Relaxed surfaces of MnGaAl2 (P42/mnm)

Miller indices refer to the conventional cell with roughly a = 6.3 Å, c = 6.5 Å. A slab's termination, or an adsorbate's site, needn't be the most stable one. Unless it was free, the lattice is the bulk crystal's, which may come from another functional.

A (111) slab (48 Al, 24 Ga and 24 Mn atoms, net moment 3.6 μB), relaxed in r2SCAN:
96
Lattice="8.8044 0 0 0 16.066 0 0 0 25.3269" pbc="T T F"
Ga 2.24 1.7 7.31
Ga 6.564 1.7 7.31
Al 0 2.835 7.456
Mn 4.402 4.885 7.942
Mn 0 13.266 7.88
Al 3.062 6.947 8.223
Al 5.743 6.947 8.223
Al 1.452 15.204 8.195
Al 7.352 15.204 8.195
Ga 2.26 12.576 8.497
Ga 6.544 12.576 8.497
Al 4.402 2.589 8.71
Ga 2.133 4.387 8.68
Ga 6.671 4.387 8.68
Al 0 10.847 8.675
Mn 1.307 8.565 8.929
Mn 7.498 8.565 8.929
Mn 3.27 0.442 9.085
Mn 5.534 0.442 9.085
Al 4.402 14.305 9.059
Al 0 6.338 9.204
Al 4.402 8.948 9.534
Mn 4.402 11.929 9.612
Mn 0 3.889 9.668
Al 1.468 1.836 9.982
Al 7.336 1.836 9.982
Al 2.373 10.502 10.097
Al 6.432 10.502 10.097
Al 4.402 5.531 10.506
Al 0 13.471 10.498
Ga 2.163 7.246 10.894
Ga 6.642 7.246 10.894
Ga 2.255 15.259 10.852
Ga 6.55 15.259 10.852
Al 0 9.108 11.143
Al 4.402 1 11.184
Al 1.479 4.554 11.583
Al 7.325 4.554 11.583
Al 2.991 12.683 11.633
Al 5.814 12.683 11.633
Mn 4.402 10.509 11.676
Mn 0 2.538 11.803
Al 0 0.148 12.32
Al 4.402 8.127 12.345
Mn 1.242 14.081 12.646
Mn 7.562 14.081 12.646
Ga 2.201 2.002 12.663
Ga 6.603 2.002 12.663
Mn 3.16 5.989 12.681
Mn 5.644 5.989 12.681
Ga 2.201 10.035 12.663
Ga 6.603 10.035 12.663
Al 4.402 3.855 13.007
Al 0 11.942 12.982
Mn 4.402 1.465 13.524
Al 1.412 7.386 13.694
Al 7.393 7.386 13.694
Mn 0 9.561 13.651
Al 2.923 15.516 13.744
Al 5.881 15.516 13.744
Al 0 3.004 14.143
Al 4.402 10.961 14.184
Ga 2.239 12.824 14.433
Ga 6.565 12.824 14.433
Ga 2.147 4.811 14.475
Ga 6.657 4.811 14.475
Al 4.402 6.598 14.829
Al 0 14.538 14.821
Al 2.03 9.568 15.229
Al 6.775 9.568 15.229
Al 2.934 2.167 15.345
Al 5.87 2.167 15.345
Mn 4.402 0.115 15.658
Mn 0 8.141 15.715
Al 0 11.121 15.793
Al 4.402 13.731 16.123
Mn 1.132 3.562 16.242
Mn 7.672 3.562 16.242
Al 0 5.765 16.268
Mn 3.095 11.505 16.398
Mn 5.709 11.505 16.398
Al 0 1.415 16.616
Ga 2.269 15.683 16.647
Ga 6.535 15.683 16.647
Al 4.402 9.223 16.652
Ga 2.142 7.494 16.829
Ga 6.662 7.494 16.829
Al 2.95 4.866 17.132
Al 5.855 4.866 17.132
Al 1.34 13.122 17.104
Al 7.464 13.122 17.104
Mn 4.402 6.804 17.447
Mn 0 15.184 17.385
Al 4.402 1.169 17.871
Ga 2.162 2.303 18.017
Ga 6.642 2.303 18.017

A (111) slab (24 Al, 12 Ga and 12 Mn atoms, net moment 0.2 μB), relaxed in r2SCAN with the first 16 atoms held:
48
Lattice="8.8044 0 0 4.4022 8.033 0 0 0 24.6909" pbc="T T F"
Al 8.804 3.047 10.822
Ga 6.603 4.812 11.07
Ga 11.006 4.812 11.07
Al 4.402 6.577 11.317
Al 2.962 2.144 11.953
Al 5.843 2.144 11.953
Mn 4.402 0.11 12.117
Al 8.804 5.744 12.589
Mn 7.553 3.606 12.911
Mn 10.056 3.606 12.911
Ga 6.603 7.622 12.911
Ga 11.006 7.622 12.911
Al 8.804 1.468 13.233
Mn 4.402 7.102 13.705
Al 2.962 5.068 13.869
Al 5.843 5.068 13.869
Al 4.402 5.96 7.138
Ga 6.621 7.444 7.451
Ga 10.988 7.444 7.451
Al 4.402 0.532 7.722
Mn 8.804 2.585 8.306
Al 7.379 4.557 8.396
Al 10.23 4.557 8.396
Al 8.804 0.188 9.004
Ga 2.254 1.994 8.997
Ga 6.55 1.994 8.997
Mn 5.665 6.023 9.217
Mn 11.944 6.023 9.217
Al 4.402 3.876 9.474
Mn 4.402 1.482 9.983
Al 7.351 7.498 10.214
Al 10.258 7.498 10.214
Al 4.402 0.545 14.472
Ga 2.276 2.439 14.731
Ga 6.529 2.439 14.731
Al 8.804 4.103 15.037
Al 5.841 7.773 15.637
Al 11.768 7.773 15.637
Mn 4.402 5.713 15.821
Al 4.402 3.377 16.532
Mn 3.208 1.125 16.612
Mn 5.596 1.125 16.612
Ga 6.574 5.249 16.785
Ga 11.035 5.249 16.785
Al 8.804 6.922 16.895
Al 7.407 2.553 17.33
Al 10.201 2.553 17.33
Mn 8.804 4.55 17.527

A (101) slab (24 Al, 12 Ga and 12 Mn atoms, net moment 0.3 μB), relaxed in r2SCAN with the first 16 atoms held:
48
Lattice="6.2257 0 0 0 9.1602 0 0 0 26.7866" pbc="T T F"
Mn 0.885 3.764 11.707
Mn 2.228 8.344 11.707
Al 1.019 1.287 12.008
Al 2.094 5.867 12.008
Ga 3.113 3.162 12.356
Ga 0 7.742 12.356
Al 4.132 0.457 12.704
Al 5.207 5.037 12.704
Mn 5.341 2.561 13.005
Mn 3.998 7.141 13.005
Al 1.019 3.652 14.199
Al 2.094 8.232 14.199
Ga 0 1.046 14.639
Ga 3.113 5.627 14.639
Al 4.132 3.021 15.08
Al 5.207 7.601 15.08
Mn 2.278 3.32 6.982
Mn 0.835 7.9 6.983
Al 2.267 0.773 7.477
Ga 6.113 2.492 7.456
Al 0.848 5.353 7.479
Ga 3.228 7.073 7.457
Al 5.023 0.036 8.181
Al 4.317 4.617 8.18
Mn 3.95 2.216 8.464
Mn 5.391 6.796 8.462
Al 2.126 3.31 9.659
Al 0.987 7.891 9.66
Ga 3.081 0.709 10.09
Ga 0.031 5.292 10.09
Al 5.235 2.667 10.456
Al 4.107 7.248 10.458
Mn 2.257 4.103 16.287
Mn 0.887 8.697 16.253
Al 2.077 1.655 16.539
Ga 6.203 3.673 16.722
Al 1.104 6.287 16.654
Ga 3.169 8.32 16.901
Al 4.146 5.471 17.064
Al 5.308 0.883 17.314
Mn 5.34 7.551 17.69
Mn 4.035 2.978 17.77
Al 2.206 4.589 18.84
Al 1.186 8.707 18.766
Ga 5.972 5.642 19.073
Ga 2.341 1.907 19.232
Al 6.109 2.933 19.246
Al 3.377 6.999 19.239

A (212) slab (40 Al, 20 Ga and 20 Mn atoms, net moment 1.1 μB), relaxed in r2SCAN with the first 28 atoms held:
80
Lattice="9.1602 0 0 -4.2313 13.2624 0 0 0 24.3209" pbc="T T F"
Al 0.108 3.435 10.332
Al -1.277 7.882 10.293
Al 5.518 1.282 10.379
Ga 2.813 2.359 10.356
Ga 5.278 8.99 10.356
Al 2.672 10.098 10.418
Mn 3.415 0.044 10.513
Al 0.938 0.273 10.75
Mn 6.792 3.413 10.66
Al 3.303 6.872 10.663
Ga 0.698 6.068 11.427
Ga 3.162 12.699 11.427
Al 0.457 11.862 12.105
Al 7.252 5.263 12.192
Mn 3.764 8.722 12.195
Mn -2.019 12.091 12.342
Al 7.883 2.037 12.437
Ga 5.278 3.145 12.499
Al 1.287 8.7 12.523
Ga -1.418 9.776 12.499
Al 5.037 10.853 12.476
Al 2.672 4.253 12.562
Mn -0.817 7.461 12.657
Al 3.303 1.027 12.807
Mn 2.561 10.831 12.804
Al 5.867 7.69 12.893
Ga 0.698 0.223 13.571
Ga 3.162 6.854 13.571
Ga -1.804 11.199 7.298
Ga 5.492 4.661 7.419
Mn -1.223 7.122 7.666
Al 4.664 10.181 7.908
Mn 2.246 10.599 7.945
Al 1.909 3.737 7.981
Ga 2.615 8.182 7.951
Ga 0.371 1.659 8.144
Al 5.359 7.303 8.094
Mn 3.389 5.784 8.238
Al 0.1 9.366 8.225
Al 2.514 0.265 8.262
Al 7.068 2.828 8.264
Mn -2.359 9.245 8.533
Al 3.366 12.634 8.632
Al 0.93 6.19 8.713
Ga 0.64 12.05 9.053
Ga 7.406 5.318 9.318
Mn 7.985 1.301 10.015
Al 4.654 4.41 10.031
Al -1.886 11.066 10.098
Mn 2.231 4.671 10.243
Al 0.489 6.089 14.145
Al 1.25 2.783 14.376
Mn 3.764 2.855 14.391
Al 3.075 12.623 14.369
Mn -1.982 6.246 14.579
Al 3.66 9.467 14.638
Ga 1.062 10.58 14.642
Al -1.586 11.589 14.742
Mn 8.347 1.578 14.819
Ga 7.785 3.94 14.805
Al 5.041 4.962 14.79
Al -1.052 8.576 14.757
Al 5.944 1.874 14.866
Mn 2.486 4.971 14.959
Ga 3.666 0.944 15.955
Ga 5.641 7.473 15.954
Al 0.615 0.183 16.293
Al 2.9 6.872 16.409
Mn -0.464 10.138 16.495
Mn 7.213 0.457 16.75
Al 2.626 3.263 16.662
Ga 0.39 5.322 16.715
Al -0.044 2.8 16.854
Al 0.991 12.13 16.899
Al -2.833 9.931 16.98
Al -0.549 7.673 17.092
Mn 4.091 8.913 17.102
Al 1.727 9.347 17.139
Ga 3.856 11.34 17.144
Mn -1.576 12.296 17.329

A (314) slab (72 Al, 36 Ga and 36 Mn atoms, net moment 3.1 μB), relaxed in r2SCAN with the first 59 atoms held:
144
Lattice="11.0755 0 0 -4.0765 18.4012 0 0 0 25.884" pbc="T T F"
Mn 2.615 2.309 10.947
Al 4.739 0.993 10.974
Al 1.555 7.106 10.95
Al 2.783 10.163 11.077
Mn 1.572 14.745 11.135
Al -0.401 16.276 11.054
Ga -1.173 7.818 11.223
Ga 4.365 7.818 11.223
Ga -3.211 17.019 11.223
Ga 2.327 17.019 11.223
Mn 7.158 0.891 11.31
Al 5.947 5.474 11.369
Al 5.055 17.762 11.392
Al 7.175 8.53 11.495
Mn 6.115 13.327 11.498
Al 3.991 14.643 11.472
Al 9.131 2.118 12.228
Mn 6.115 15.723 12.225
Al 7.175 11.288 12.331
Al -2.837 14.407 12.251
Al -0.717 5.175 12.355
Mn -1.928 9.757 12.413
Ga 0.865 2.83 12.501
Ga 6.403 2.83 12.501
Ga -1.173 12.031 12.501
Ga 4.365 12.031 12.501
Al 2.448 0.486 12.646
Mn -0.418 14.304 12.588
Al 0.492 9.655 12.75
Al 1.555 12.774 12.67
Al 3.676 3.542 12.773
Mn 2.615 8.339 12.776
Al 4.739 9.419 13.529
Mn 2.615 10.735 13.503
Al 1.555 15.532 13.506
Al 6.859 0.187 13.633
Al 3.676 6.3 13.609
Mn 5.648 4.769 13.691
Ga 0.865 7.043 13.778
Ga 6.403 7.043 13.778
Ga -1.173 16.244 13.778
Ga 4.365 16.244 13.778
Al 9.131 7.786 13.948
Mn 7.158 9.317 13.866
Al 5.947 13.899 13.924
Al 8.068 4.667 14.027
Mn 10.191 3.351 14.054
Al 7.175 16.956 14.051
Al 1.239 4.431 14.807
Mn -0.884 5.747 14.781
Al -1.945 10.544 14.784
Al 0.176 1.312 14.887
Al -0.717 13.6 14.91
Mn -1.928 18.183 14.969
Ga 2.904 2.055 15.056
Ga 8.442 2.055 15.056
Mn 3.659 4.329 15.144
Ga 0.865 11.256 15.056
Ga 6.403 11.256 15.056
Ga 5.836 13.683 6.846
Mn 5 11.293 7.147
Mn 6.79 15.913 7.31
Ga 2.488 4.206 7.541
Mn -1.495 9.917 7.481
Al 7.504 11.465 7.542
Al 3.183 13.152 7.503
Ga 0.394 13.668 7.648
Al -2.518 14.275 7.646
Al 4.387 15.766 7.712
Al -0.301 4.876 7.794
Al -0.376 2.157 7.894
Ga 8.395 3.692 7.874
Ga 5.799 18.005 8.143
Ga 2.217 8.73 8.346
Ga 7.55 8.634 8.357
Al 0.718 11.019 8.402
Mn -1.417 12.272 8.431
Al 2.302 1.791 8.46
Mn 1.577 6.324 8.486
Al -0.485 7.812 8.505
Al -2.556 17.123 8.452
Mn 6.191 4.908 8.699
Al 4.002 6.415 8.809
Mn 3.137 10.941 8.764
Al 2.056 15.48 8.8
Ga 0.422 17.639 8.797
Al 4.94 9.262 8.906
Al 3.229 18.134 9.011
Ga 4.219 3.541 9.605
Al 8.286 6.207 9.598
Mn 9.099 1.403 9.72
Al 6.855 2.674 9.723
Mn 6.096 7.253 9.699
Al 5.069 12.123 9.687
Al 6.284 15.136 9.751
Ga 7.839 12.789 9.939
Ga 2.309 12.768 10.029
Mn -0.407 5.916 10.06
Al -1.625 10.489 10.115
Ga 9.807 3.692 10.161
Al 1.508 4.35 10.16
Mn -1.436 18.327 10.177
Al 0.437 1.185 10.349
Al -0.46 13.496 10.28
Al 0.486 18.162 15.022
Al 5.575 2.78 15.136
Al 2.467 8.903 15.235
Al 3.633 11.859 15.413
Mn 2.586 16.814 15.391
Al 5.591 5.575 16.013
Al 3.651 14.689 16.062
Mn 6.715 0.878 16.202
Al 6.827 8.485 16.18
Ga 6.272 15.478 16.177
Al 4.716 17.8 16.248
Mn 5.567 13.156 16.25
Ga 8.545 6.226 16.435
Al 9.9 3.856 16.48
Al 0.258 6.994 16.479
Mn -0.929 11.799 16.55
Mn -3.857 17.666 16.562
Ga 2.933 6.078 16.665
Al 7.981 12.949 16.69
Ga 1.147 15.248 16.672
Al -1.279 16.678 16.8
Al 7.267 3.66 17.249
Al 1.909 0.94 17.293
Al 0.232 9.796 17.324
Ga 10.228 1.428 17.414
Al 3.161 3.287 17.369
Al 1.177 12.622 17.467
Al 1.231 17.735 17.529
Mn 2.038 8.143 17.64
Ga 8.557 10.409 17.641
Mn -0.958 14.174 17.581
Al 5.635 11.099 17.705
Al 4.52 8.04 17.815
Ga 5.284 2.053 17.931
Mn 3.653 12.779 17.876
Ga 2.976 10.369 18.002
Mn 6.704 6.509 18.059
Al -3.17 15.609 18.219
Al 5.952 13.981 18.509
Mn 6.773 9.045 18.692
